Relaxed structures: monolayer antimonene on Zr(0001)

The learned potential PET-MAD placed the sheet on the contact. DFT then relaxed the sheet and the contact's outer planes.

The sheet on a slab of the contact (Sb24Zr76), relaxed in r2SCAN+rVV10:
100
Lattice="0 14.1011 0 -12.2119 -7.0505 0 0 0 26.3769" pbc="T T F"
Zr -9.213 -4.824 7.008
Zr -11.141 -2.227 7.008
Zr -7.927 -1.855 7.008
Zr -4.713 -1.484 7.008
Zr -9.855 0.742 7.008
Zr -6.642 1.113 7.008
Zr -3.428 1.484 7.008
Zr -0.214 1.855 7.008
Zr -11.783 3.34 7.008
Zr -8.57 3.711 7.008
Zr -5.356 4.082 7.008
Zr -2.142 4.453 7.008
Zr -10.498 6.308 7.008
Zr -7.284 6.679 7.008
Zr -4.071 7.051 7.008
Zr -0.857 7.422 7.008
Zr -5.999 9.648 7.008
Zr -2.785 10.019 7.008
Zr -1.5 12.988 7.008
Zr -10.926 -4.082 9.425
Zr -7.713 -3.711 9.425
Zr -9.641 -1.113 9.425
Zr -6.427 -0.742 9.425
Zr -3.214 -0.371 9.425
Zr 0 0 9.425
Zr -11.569 1.484 9.425
Zr -8.355 1.855 9.425
Zr -5.142 2.226 9.425
Zr -1.928 2.598 9.425
Zr -10.284 4.453 9.425
Zr -7.07 4.824 9.425
Zr -3.856 5.195 9.425
Zr -0.643 5.566 9.425
Zr -8.998 7.422 9.425
Zr -5.785 7.793 9.425
Zr -2.571 8.164 9.425
Zr -4.499 10.761 9.425
Zr -1.286 11.132 9.425
Zr -9.213 -4.824 12.073
Zr -11.141 -2.227 12.073
Zr -7.927 -1.855 12.073
Zr -4.713 -1.484 12.073
Zr -9.855 0.742 12.073
Zr -6.642 1.113 12.073
Zr -3.428 1.484 12.073
Zr -0.214 1.855 12.073
Zr -11.783 3.34 12.073
Zr -8.57 3.711 12.073
Zr -5.356 4.082 12.073
Zr -2.142 4.453 12.073
Zr -10.498 6.308 12.073
Zr -7.284 6.679 12.073
Zr -4.071 7.051 12.073
Zr -0.857 7.422 12.073
Zr -5.999 9.648 12.073
Zr -2.785 10.019 12.073
Zr -1.5 12.988 12.073
Zr -10.248 4.499 14.449
Zr -8.26 1.93 14.502
Zr -5.162 2.293 14.464
Zr -1.981 2.588 14.523
Zr -0.619 5.707 14.49
Zr -9.11 7.4 14.522
Zr -5.763 7.769 14.511
Zr -9.562 -1.142 14.6
Zr -6.435 -0.706 14.582
Zr -3.301 -0.422 14.605
Zr -4.593 10.808 14.586
Zr -1.276 11.188 14.589
Zr -7.781 -3.786 14.656
Zr -0.052 0.018 14.669
Zr -2.58 8.219 14.659
Zr -11.009 -4.028 14.799
Zr -11.44 1.525 14.844
Zr -3.727 5.172 14.835
Zr -7.097 4.84 14.855
Sb -1.363 4.11 16.796
Sb -7.312 7.186 16.837
Sb -2.227 0.929 16.913
Sb -9.268 3.306 16.898
Sb -11.321 -0.868 16.969
Sb -8.349 0.315 16.962
Sb -5.252 0.663 17.032
Sb -5.101 3.636 17.023
Sb -11.609 5.263 16.977
Sb -1.108 9.69 17.05
Sb -6.633 -2.357 17.071
Sb -4.938 9.257 17.093
Sb -3.201 11.891 17.063
Sb -11.125 -5.831 17.183
Sb -9.355 -3.377 17.326
Sb -3.362 6.649 17.291
Sb -11.197 1.456 18.591
Sb -7.187 4.896 18.661
Sb -8.863 8.128 18.917
Sb -1.87 8.113 19.271
Sb -0.795 1.045 19.394
Sb -1.197 3.843 19.633
Sb -4.035 3.48 19.769
Sb -4.826 6.196 19.793

The sheet on a slab of the contact (Sb24Zr95), relaxed in r2SCAN+rVV10:
119
Lattice="0 14.1011 0 -12.2119 -7.0505 0 0 0 28.9393" pbc="T T F"
Zr -10.926 -4.082 7.032
Zr -7.713 -3.711 7.032
Zr -9.641 -1.113 7.032
Zr -6.427 -0.742 7.032
Zr -3.214 -0.371 7.032
Zr 0 0 7.032
Zr -11.569 1.484 7.032
Zr -8.355 1.855 7.032
Zr -5.142 2.226 7.032
Zr -1.928 2.598 7.032
Zr -10.284 4.453 7.032
Zr -7.07 4.824 7.032
Zr -3.856 5.195 7.032
Zr -0.643 5.566 7.032
Zr -8.998 7.422 7.032
Zr -5.785 7.793 7.032
Zr -2.571 8.164 7.032
Zr -4.499 10.761 7.032
Zr -1.286 11.132 7.032
Zr -9.213 -4.824 9.446
Zr -11.141 -2.227 9.446
Zr -7.927 -1.855 9.446
Zr -4.713 -1.484 9.446
Zr -9.855 0.742 9.446
Zr -6.642 1.113 9.446
Zr -3.428 1.484 9.446
Zr -0.214 1.855 9.446
Zr -11.783 3.34 9.446
Zr -8.57 3.711 9.446
Zr -5.356 4.082 9.446
Zr -2.142 4.453 9.446
Zr -10.498 6.308 9.446
Zr -7.284 6.679 9.446
Zr -4.071 7.051 9.446
Zr -0.857 7.422 9.446
Zr -5.999 9.648 9.446
Zr -2.785 10.019 9.446
Zr -1.5 12.988 9.446
Zr -10.926 -4.082 12.082
Zr -7.713 -3.711 12.082
Zr -9.641 -1.113 12.082
Zr -6.427 -0.742 12.082
Zr -3.214 -0.371 12.082
Zr 0 0 12.082
Zr -11.569 1.484 12.082
Zr -8.355 1.855 12.082
Zr -5.142 2.226 12.082
Zr -1.928 2.598 12.082
Zr -10.284 4.453 12.082
Zr -7.07 4.824 12.082
Zr -3.856 5.195 12.082
Zr -0.643 5.566 12.082
Zr -8.998 7.422 12.082
Zr -5.785 7.793 12.082
Zr -2.571 8.164 12.082
Zr -4.499 10.761 12.082
Zr -1.286 11.132 12.082
Zr -9.213 -4.824 14.649
Zr -11.141 -2.227 14.649
Zr -7.927 -1.855 14.649
Zr -4.713 -1.484 14.649
Zr -9.855 0.742 14.649
Zr -6.642 1.113 14.649
Zr -3.428 1.484 14.649
Zr -0.214 1.855 14.649
Zr -11.783 3.34 14.649
Zr -8.57 3.711 14.649
Zr -5.356 4.082 14.649
Zr -2.142 4.453 14.649
Zr -10.498 6.308 14.649
Zr -7.284 6.679 14.649
Zr -4.071 7.051 14.649
Zr -0.857 7.422 14.649
Zr -5.999 9.648 14.649
Zr -2.785 10.019 14.649
Zr -1.5 12.988 14.649
Zr -10.947 -4.028 17.108
Zr -5.031 2.317 17.116
Zr -1.894 2.571 17.101
Zr -3.89 5.134 17.057
Zr -2.601 8.146 17.128
Zr -12.209 -6.961 17.185
Zr -7.714 -3.719 17.221
Zr -6.378 -0.783 17.247
Zr -3.204 -0.324 17.225
Zr -8.422 1.902 17.16
Zr -10.281 4.548 17.223
Zr -7.049 4.834 17.188
Zr -0.698 5.487 17.24
Zr -8.976 7.489 17.194
Zr -5.765 7.717 17.158
Zr -4.475 10.69 17.164
Zr -9.638 -1.078 17.334
Zr -11.626 1.484 17.3
Zr -1.25 11.18 17.303
Sb -6.521 1.358 19.293
Sb -2.727 6.224 19.366
Sb -9.548 -4.585 19.556
Sb -4.454 -1.752 19.585
Sb -3.364 2.075 19.6
Sb -0.466 3.02 19.644
Sb -5.201 4.491 19.649
Sb -7.259 6.803 19.646
Sb -5.421 9.18 19.618
Sb -1.832 9.294 19.635
Sb -1.353 -0.77 19.662
Sb -9.83 1.282 19.696
Sb -8.529 3.955 19.66
Sb -10.499 6.76 19.712
Sb -7.57 -1.713 19.775
Sb -11.551 -1.181 19.755
Sb -11.701 3.919 19.853
Sb -7.471 -4.027 21.414
Sb -3.93 0.084 21.703
Sb -0.288 7.879 21.704
Sb -8.702 -0.236 21.929
Sb -3.662 9.311 21.91
Sb -6.442 1.487 22.1
Sb -2.809 6.594 22.183
